Relaxed structures from a DFT study of ZnEt2 adsorbed on bare W(110)

They can include metastable forms and reference structures, such as a clean host or a free molecule. Learned potentials proposed many of the starting structures, and made any amorphous part.

A slab (C4H10W64Zn), relaxed in r2SCAN+rVV10 with the first 32 atoms held:
79
Lattice="10.9511 0 0 -3.6504 10.3248 0 0 0 31" pbc="T T F"
W 0.913 1.291 5
W 3.65 1.291 5
W 6.388 1.291 5
W 9.126 1.291 5
W 0 3.872 5
W 2.738 3.872 5
W 5.476 3.872 5
W 8.213 3.872 5
W -0.913 6.453 5
W 1.825 6.453 5
W 4.563 6.453 5
W 7.301 6.453 5
W -1.825 9.034 5
W 0.913 9.034 5
W 3.65 9.034 5
W 6.388 9.034 5
W 0 0 7.235
W 2.738 0 7.235
W 5.476 0 7.235
W 8.213 0 7.235
W -0.913 2.581 7.235
W 1.825 2.581 7.235
W 4.563 2.581 7.235
W 7.301 2.581 7.235
W -1.825 5.162 7.235
W 0.913 5.162 7.235
W 3.65 5.162 7.235
W 6.388 5.162 7.235
W -2.738 7.744 7.235
W 0 7.744 7.235
W 2.738 7.744 7.235
W 5.476 7.744 7.235
W 0.912 1.287 9.478
W 3.655 1.285 9.471
W 6.387 1.293 9.476
W 9.122 1.296 9.48
W -0.008 3.875 9.476
W 2.731 3.869 9.471
W 5.459 3.884 9.49
W 8.208 3.875 9.474
W -0.905 6.448 9.477
W 1.842 6.439 9.493
W 4.572 6.459 9.476
W 7.303 6.454 9.473
W -1.819 9.031 9.477
W 0.916 9.03 9.472
W 3.651 9.035 9.478
W 6.395 9.043 9.465
W 8.21 0.016 11.641
W 1.812 2.549 11.595
W 4.56 2.552 11.627
W 7.293 2.59 11.645
W 10.023 2.575 11.637
W 6.383 5.165 11.65
W 9.111 5.16 11.635
W -2.723 7.74 11.633
W 0.011 7.752 11.636
W 2.748 7.764 11.629
W 5.5 7.78 11.645
W -0.907 10.313 11.641
W 1.829 10.321 11.642
W 7.3 10.322 11.635
W 0.889 5.153 11.67
W 3.633 5.142 11.802
Zn 4.71 6.524 13.74
H 0.992 4.752 13.804
H 3.356 3.83 14.15
C 3.183 4.91 14.082
C 1.749 5.243 14.473
H 1.554 6.316 14.477
H 6.106 8.383 14.828
H 3.81 5.259 14.94
C 5.364 7.678 15.207
H 3.697 9.077 15.205
H 1.466 4.834 15.451
H 5.889 6.997 15.886
C 4.214 8.404 15.895
H 3.466 7.711 16.293
H 4.568 9.011 16.736

A slab (C4H10W64Zn), relaxed in r2SCAN+rVV10 with the first 32 atoms held:
79
Lattice="10.9511 0 0 -3.6504 10.3248 0 0 0 31" pbc="T T F"
W 0.913 1.291 5
W 3.65 1.291 5
W 6.388 1.291 5
W 9.126 1.291 5
W 0 3.872 5
W 2.738 3.872 5
W 5.476 3.872 5
W 8.213 3.872 5
W -0.913 6.453 5
W 1.825 6.453 5
W 4.563 6.453 5
W 7.301 6.453 5
W -1.825 9.034 5
W 0.913 9.034 5
W 3.65 9.034 5
W 6.388 9.034 5
W 0 0 7.235
W 2.738 0 7.235
W 5.476 0 7.235
W 8.213 0 7.235
W -0.913 2.581 7.235
W 1.825 2.581 7.235
W 4.563 2.581 7.235
W 7.301 2.581 7.235
W -1.825 5.162 7.235
W 0.913 5.162 7.235
W 3.65 5.162 7.235
W 6.388 5.162 7.235
W -2.738 7.744 7.235
W 0 7.744 7.235
W 2.738 7.744 7.235
W 5.476 7.744 7.235
W 0.912 1.291 9.479
W 3.652 1.287 9.473
W 6.387 1.293 9.481
W 9.125 1.295 9.478
W -0.004 3.872 9.479
W 2.734 3.862 9.461
W 5.478 3.872 9.477
W 8.206 3.877 9.486
W -0.915 6.454 9.479
W 1.825 6.451 9.478
W 4.544 6.467 9.488
W 7.3 6.451 9.477
W -1.822 9.035 9.472
W 0.935 9.018 9.492
W 3.651 9.036 9.478
W 6.396 9.04 9.46
W 0.005 0.001 11.635
W 5.483 0.011 11.622
W 8.225 0.022 11.629
W 1.826 2.575 11.636
W 4.562 2.566 11.642
W 7.294 2.594 11.642
W 0.896 5.147 11.632
W 3.611 5.099 11.6
W 9.111 5.163 11.642
W -2.728 7.75 11.639
W -0.008 7.728 11.618
W 5.517 7.801 11.604
W -0.91 10.32 11.641
W -0.914 2.582 11.652
W 6.359 5.182 11.683
W 2.776 7.715 11.894
H 2.016 8.498 13.527
Zn 4.495 6.492 13.74
C 2.713 7.768 14.132
H 1.279 6.179 14.531
H 3.321 8.485 14.691
H 6.714 4.555 14.82
H 7.328 6.174 15.126
C 1.82 6.965 15.063
C 6.619 5.423 15.483
C 5.193 5.955 15.505
H 1.078 7.609 15.549
H 4.497 5.19 15.867
H 2.412 6.499 15.853
H 5.099 6.82 16.171
H 6.953 5.102 16.476

A slab (C4H10W64Zn), relaxed in r2SCAN+rVV10 with the first 32 atoms held:
79
Lattice="10.9511 0 0 -3.6504 10.3248 0 0 0 31" pbc="T T F"
W 0.913 1.291 5
W 3.65 1.291 5
W 6.388 1.291 5
W 9.126 1.291 5
W 0 3.872 5
W 2.738 3.872 5
W 5.476 3.872 5
W 8.213 3.872 5
W -0.913 6.453 5
W 1.825 6.453 5
W 4.563 6.453 5
W 7.301 6.453 5
W -1.825 9.034 5
W 0.913 9.034 5
W 3.65 9.034 5
W 6.388 9.034 5
W 0 0 7.235
W 2.738 0 7.235
W 5.476 0 7.235
W 8.213 0 7.235
W -0.913 2.581 7.235
W 1.825 2.581 7.235
W 4.563 2.581 7.235
W 7.301 2.581 7.235
W -1.825 5.162 7.235
W 0.913 5.162 7.235
W 3.65 5.162 7.235
W 6.388 5.162 7.235
W -2.738 7.744 7.235
W 0 7.744 7.235
W 2.738 7.744 7.235
W 5.476 7.744 7.235
W 0.909 1.291 9.481
W 3.646 1.292 9.472
W 6.389 1.29 9.482
W 9.124 1.3 9.469
W -0.001 3.876 9.486
W 2.737 3.872 9.478
W 5.474 3.872 9.467
W 8.214 3.867 9.477
W -0.91 6.454 9.477
W 1.824 6.451 9.477
W 4.552 6.46 9.488
W 7.302 6.452 9.474
W -1.827 9.036 9.464
W 0.92 9.029 9.483
W 3.656 9.028 9.485
W 6.382 9.039 9.482
W 0.003 0.001 11.629
W 5.423 0.048 11.622
W 1.822 2.587 11.646
W 4.558 2.595 11.64
W 7.302 2.565 11.647
W 10.032 2.58 11.642
W 3.648 5.147 11.642
W 6.368 5.133 11.645
W 0.91 5.168 11.635
W -0.004 7.744 11.624
W -2.736 7.771 11.644
W -0.921 10.321 11.638
W 8.183 0.003 11.671
W 9.115 5.168 11.668
W 2.755 7.75 11.744
W 5.526 7.694 11.681
C 4.242 8.63 13.351
H 2.131 7.765 13.65
H 5.174 8.092 13.716
H 4.447 9.713 13.652
Zn 7.577 6.264 13.793
C 3.075 8.141 14.201
H 3.361 7.298 14.829
H 2.653 8.949 14.801
C 7.412 6.332 15.747
H 5.247 6.1 15.861
H 5.792 7.778 15.934
H 7.668 5.333 16.112
H 8.187 7.013 16.112
C 6.034 6.757 16.244
H 5.966 6.735 17.337

A slab (C4H10W64Zn), relaxed in r2SCAN+rVV10 with the first 32 atoms held:
79
Lattice="10.9511 0 0 -3.6504 10.3248 0 0 0 31" pbc="T T F"
W 0.913 1.291 5
W 3.65 1.291 5
W 6.388 1.291 5
W 9.126 1.291 5
W 0 3.872 5
W 2.738 3.872 5
W 5.476 3.872 5
W 8.213 3.872 5
W -0.913 6.453 5
W 1.825 6.453 5
W 4.563 6.453 5
W 7.301 6.453 5
W -1.825 9.034 5
W 0.913 9.034 5
W 3.65 9.034 5
W 6.388 9.034 5
W 0 0 7.235
W 2.738 0 7.235
W 5.476 0 7.235
W 8.213 0 7.235
W -0.913 2.581 7.235
W 1.825 2.581 7.235
W 4.563 2.581 7.235
W 7.301 2.581 7.235
W -1.825 5.162 7.235
W 0.913 5.162 7.235
W 3.65 5.162 7.235
W 6.388 5.162 7.235
W -2.738 7.744 7.235
W 0 7.744 7.235
W 2.738 7.744 7.235
W 5.476 7.744 7.235
W 0.914 1.289 9.481
W 3.65 1.291 9.482
W 6.387 1.292 9.475
W 9.123 1.288 9.476
W 0.001 3.867 9.471
W 2.74 3.872 9.481
W 5.474 3.864 9.472
W 8.207 3.87 9.478
W 4.574 6.446 9.481
W -0.918 6.457 9.476
W 1.826 6.458 9.476
W 7.293 6.458 9.484
W -1.813 9.036 9.473
W 0.912 9.04 9.472
W 3.66 9.031 9.47
W 6.398 9.027 9.483
W -0.001 0.016 11.632
W 5.471 -0.001 11.632
W 8.218 0.017 11.612
W -0.897 2.581 11.641
W 1.836 2.576 11.648
W 4.576 2.588 11.639
W 7.307 2.604 11.644
W -1.781 5.134 11.632
W 3.63 5.157 11.642
W 2.744 7.749 11.62
W -0.917 10.303 11.64
W 0.91 5.136 11.652
W 6.405 5.165 11.671
W -2.728 7.73 11.672
W -0.013 7.717 11.675
W 5.48 7.746 11.725
C 6.719 6.875 13.404
H 4.876 8.177 13.636
H 6.734 5.786 13.708
H 7.758 7.217 13.696
Zn 1.513 6.697 13.789
C 5.69 7.623 14.237
H 6.143 8.422 14.822
H 5.101 6.952 14.861
H 3.78 5.097 15.061
H 2.329 4.308 15.63
C 2.178 6.483 15.624
C 2.963 5.183 15.787
H 2.799 7.358 15.846
H 1.329 6.521 16.313
H 3.407 5.091 16.785

The free adsorbate (C4H10Zn), relaxed in r2SCAN+rVV10:
15
C4H10Zn
Zn 0.583 -0.385 -0.126
C -1.984 -1.619 -0.778
C -0.524 -1.936 -0.432
H -2.572 -2.526 -0.944
H -2.478 -1.06 0.02
H -2.065 -1.015 -1.685
H -0.07 -2.528 -1.235
H -0.481 -2.572 0.459
C 0.974 2.286 0.994
C 1.667 1.18 0.187
H 0.667 1.935 1.981
H 1.628 3.149 1.15
H 0.076 2.653 0.492
H 1.993 1.575 -0.782
H 2.584 0.865 0.698

A slab (C4H10W64Zn), relaxed in rev-vdW-DF2 with the first 32 atoms held:
79
Lattice="10.9873 0 0 -3.6624 10.3589 0 0 0 31.1023" pbc="T T F"
W 0.916 1.295 5.016
W 3.662 1.295 5.016
W 6.409 1.295 5.016
W 9.156 1.295 5.016
W 0 3.885 5.016
W 2.747 3.885 5.016
W 5.494 3.885 5.016
W 8.24 3.885 5.016
W -0.916 6.474 5.016
W 1.831 6.474 5.016
W 4.578 6.474 5.016
W 7.325 6.474 5.016
W -1.831 9.064 5.016
W 0.916 9.064 5.016
W 3.662 9.064 5.016
W 6.409 9.064 5.016
W 0 0 7.259
W 2.747 0 7.259
W 5.494 0 7.259
W 8.24 0 7.259
W -0.916 2.59 7.259
W 1.831 2.59 7.259
W 4.578 2.59 7.259
W 7.325 2.59 7.259
W -1.831 5.179 7.259
W 0.916 5.179 7.259
W 3.662 5.179 7.259
W 6.409 5.179 7.259
W -2.747 7.77 7.259
W 0 7.77 7.259
W 2.747 7.77 7.259
W 5.494 7.77 7.259
W 0.915 1.292 9.505
W 3.665 1.288 9.498
W 6.408 1.298 9.504
W 9.153 1.301 9.508
W -0.008 3.887 9.503
W 2.741 3.884 9.499
W 5.476 3.898 9.517
W 8.233 3.888 9.504
W -0.908 6.47 9.504
W 1.849 6.459 9.521
W 4.587 6.479 9.5
W 7.329 6.475 9.499
W -1.826 9.062 9.505
W 0.92 9.059 9.501
W 3.662 9.066 9.504
W 6.415 9.074 9.49
W 1.816 2.557 11.63
W 8.236 0.015 11.674
W 4.574 2.562 11.659
W 7.317 2.599 11.678
W 10.055 2.583 11.673
W 0.891 5.169 11.694
W 6.399 5.185 11.686
W 9.139 5.175 11.668
W -2.735 7.764 11.666
W 0.009 7.778 11.668
W 2.759 7.786 11.666
W 5.517 7.806 11.664
W -0.91 10.348 11.674
W 1.835 10.355 11.674
W 7.323 10.356 11.668
W 3.646 5.162 11.844
H 0.957 4.827 13.843
Zn 4.771 6.553 13.817
H 3.29 3.793 14.149
C 3.166 4.891 14.107
C 1.747 5.276 14.518
H 1.591 6.364 14.539
H 3.825 5.197 14.963
H 6.083 8.351 15.079
H 3.659 9.146 15.172
C 5.268 7.679 15.384
H 1.456 4.86 15.501
C 4.073 8.46 15.928
H 5.683 6.981 16.131
H 3.253 7.798 16.25
H 4.356 9.071 16.803

A slab (C4H10W64Zn), relaxed in vdW-DF2 with the first 32 atoms held:
79
Lattice="11.2424 0 0 -3.7475 10.5994 0 0 0 31.8246" pbc="T T F"
W 0.937 1.325 5.133
W 3.747 1.325 5.133
W 6.558 1.325 5.133
W 9.369 1.325 5.133
W 0 3.975 5.133
W 2.811 3.975 5.133
W 5.622 3.975 5.133
W 8.431 3.975 5.133
W -0.937 6.625 5.133
W 1.873 6.625 5.133
W 4.684 6.625 5.133
W 7.495 6.625 5.133
W -1.874 9.274 5.133
W 0.937 9.274 5.133
W 3.747 9.274 5.133
W 6.558 9.274 5.133
W 0 0 7.427
W 2.811 0 7.427
W 5.622 0 7.427
W 8.431 0 7.427
W -0.937 2.65 7.427
W 1.873 2.65 7.427
W 4.684 2.65 7.427
W 7.495 2.65 7.427
W -1.874 5.299 7.427
W 0.937 5.299 7.427
W 3.747 5.299 7.427
W 6.558 5.299 7.427
W -2.811 7.95 7.427
W 0 7.95 7.427
W 2.811 7.95 7.427
W 5.622 7.95 7.427
W 0.934 1.324 9.731
W 3.751 1.322 9.726
W 6.556 1.325 9.726
W 9.368 1.325 9.733
W -0.007 3.979 9.729
W 2.805 3.969 9.717
W 5.591 3.993 9.737
W 8.43 3.969 9.723
W -0.928 6.626 9.722
W 1.903 6.606 9.744
W 4.687 6.63 9.716
W 7.5 6.621 9.731
W -1.873 9.278 9.725
W 0.94 9.273 9.726
W 3.746 9.275 9.729
W 6.56 9.279 9.728
W 5.62 0.001 11.944
W 1.869 2.637 11.928
W 4.672 2.645 11.928
W 7.499 2.649 11.941
W 0.926 5.28 11.934
W 6.544 5.307 11.942
W 0.007 7.939 11.939
W 2.825 7.96 11.939
W 5.629 7.962 11.928
W -0.941 10.588 11.944
W 8.43 0.008 11.951
W 11.24 -0.001 11.955
W 10.296 2.658 11.951
W 9.365 5.306 11.977
W -2.801 7.969 11.958
W 3.737 5.304 12.209
Zn 7.97 6.306 14.249
C 3.718 5.298 14.452
H 3.529 4.266 14.769
H 4.749 5.521 14.753
H 1.714 6.004 15.036
H 2.916 7.291 14.955
C 2.764 6.24 15.23
H 5.545 7.671 15.753
H 6.921 8.743 16.002
C 7.426 6.613 16.175
H 2.93 6.16 16.31
C 6.463 7.807 16.333
H 6.967 5.681 16.519
H 8.344 6.763 16.749
H 6.167 7.941 17.38

A slab (C4H10W64Zn), relaxed in rev-vdW-DF2 with the first 32 atoms held:
79
Lattice="10.9873 0 0 -3.6624 10.3589 0 0 0 31.1023" pbc="T T F"
W 0.916 1.295 5.016
W 3.662 1.295 5.016
W 6.409 1.295 5.016
W 9.156 1.295 5.016
W 0 3.885 5.016
W 2.747 3.885 5.016
W 5.494 3.885 5.016
W 8.24 3.885 5.016
W -0.916 6.474 5.016
W 1.831 6.474 5.016
W 4.578 6.474 5.016
W 7.325 6.474 5.016
W -1.831 9.064 5.016
W 0.916 9.064 5.016
W 3.662 9.064 5.016
W 6.409 9.064 5.016
W 0 0 7.259
W 2.747 0 7.259
W 5.494 0 7.259
W 8.24 0 7.259
W -0.916 2.59 7.259
W 1.831 2.59 7.259
W 4.578 2.59 7.259
W 7.325 2.59 7.259
W -1.831 5.179 7.259
W 0.916 5.179 7.259
W 3.662 5.179 7.259
W 6.409 5.179 7.259
W -2.747 7.77 7.259
W 0 7.77 7.259
W 2.747 7.77 7.259
W 5.494 7.77 7.259
W 0.915 1.292 9.508
W 3.661 1.296 9.511
W 6.408 1.296 9.503
W 9.154 1.294 9.504
W 0.002 3.879 9.497
W 2.749 3.884 9.507
W 5.492 3.876 9.501
W 8.234 3.882 9.505
W -0.922 6.479 9.501
W 1.831 6.477 9.504
W 4.59 6.469 9.51
W 7.317 6.478 9.508
W -1.818 9.065 9.501
W 0.915 9.07 9.499
W 3.673 9.06 9.497
W 6.418 9.055 9.512
W 8.245 0.017 11.645
W 0 0.015 11.666
W -0.901 2.587 11.674
W 1.842 2.585 11.682
W 4.591 2.595 11.674
W 7.33 2.612 11.678
W -1.786 5.15 11.661
W 0.916 5.155 11.684
W 3.643 5.172 11.673
W 6.429 5.181 11.702
W -0.014 7.745 11.705
W -2.737 7.752 11.703
W 2.748 7.768 11.656
W -0.919 10.338 11.674
W 1.827 10.357 11.666
W 5.493 7.772 11.755
C 6.73 6.901 13.444
H 6.75 5.802 13.745
H 7.777 7.246 13.737
H 4.884 8.205 13.687
Zn 1.473 6.738 13.865
C 5.698 7.641 14.288
H 5.106 6.957 14.911
H 6.154 8.439 14.889
H 3.667 5.059 15.271
H 2.15 4.253 15.668
C 2.021 6.44 15.745
C 2.778 5.121 15.922
H 2.639 7.305 16.04
H 1.114 6.468 16.369
H 3.125 4.982 16.961

A slab (C4H10W64Zn), relaxed in vdW-DF2 with the first 32 atoms held:
79
Lattice="11.2424 0 0 -3.7475 10.5994 0 0 0 31.8246" pbc="T T F"
W 0.937 1.325 5.133
W 3.747 1.325 5.133
W 6.558 1.325 5.133
W 9.369 1.325 5.133
W 0 3.975 5.133
W 2.811 3.975 5.133
W 5.622 3.975 5.133
W 8.431 3.975 5.133
W -0.937 6.625 5.133
W 1.873 6.625 5.133
W 4.684 6.625 5.133
W 7.495 6.625 5.133
W -1.874 9.274 5.133
W 0.937 9.274 5.133
W 3.747 9.274 5.133
W 6.558 9.274 5.133
W 0 0 7.427
W 2.811 0 7.427
W 5.622 0 7.427
W 8.431 0 7.427
W -0.937 2.65 7.427
W 1.873 2.65 7.427
W 4.684 2.65 7.427
W 7.495 2.65 7.427
W -1.874 5.299 7.427
W 0.937 5.299 7.427
W 3.747 5.299 7.427
W 6.558 5.299 7.427
W -2.811 7.95 7.427
W 0 7.95 7.427
W 2.811 7.95 7.427
W 5.622 7.95 7.427
W 0.938 1.324 9.731
W 3.747 1.326 9.735
W 6.558 1.326 9.73
W 9.367 1.323 9.725
W 0.002 3.97 9.721
W 2.811 3.973 9.73
W 5.622 3.969 9.73
W 8.425 3.973 9.729
W -0.944 6.629 9.725
W 1.873 6.628 9.728
W 4.69 6.623 9.732
W 7.49 6.627 9.739
W -1.863 9.272 9.731
W 0.937 9.28 9.726
W 3.757 9.272 9.72
W 6.564 9.27 9.735
W -0.001 0.017 11.937
W -0.928 2.651 11.945
W 7.5 2.667 11.948
W -1.839 5.277 11.934
W 3.733 5.29 11.939
W 2.84 7.945 11.946
W 1.872 10.596 11.94
W 4.699 10.588 11.932
W 1.883 2.649 11.953
W 4.691 2.647 11.951
W 0.938 5.284 11.962
W 6.575 5.291 11.98
W -2.791 7.938 11.982
W -0.014 7.934 11.977
W 5.621 7.95 11.998
W -0.935 10.589 11.951
C 6.748 7.157 13.892
H 6.806 6.05 14.078
H 7.816 7.463 14.071
Zn 1.428 6.975 14.243
H 4.906 7.406 15.076
C 5.944 7.741 15.095
H 5.95 8.832 15.078
H 3.644 5.403 15.868
H 6.388 7.412 16.041
H 2.146 4.521 16.141
C 1.9 6.703 16.193
C 2.708 5.412 16.436
H 2.463 7.589 16.503
H 0.963 6.696 16.757
H 2.97 5.298 17.494
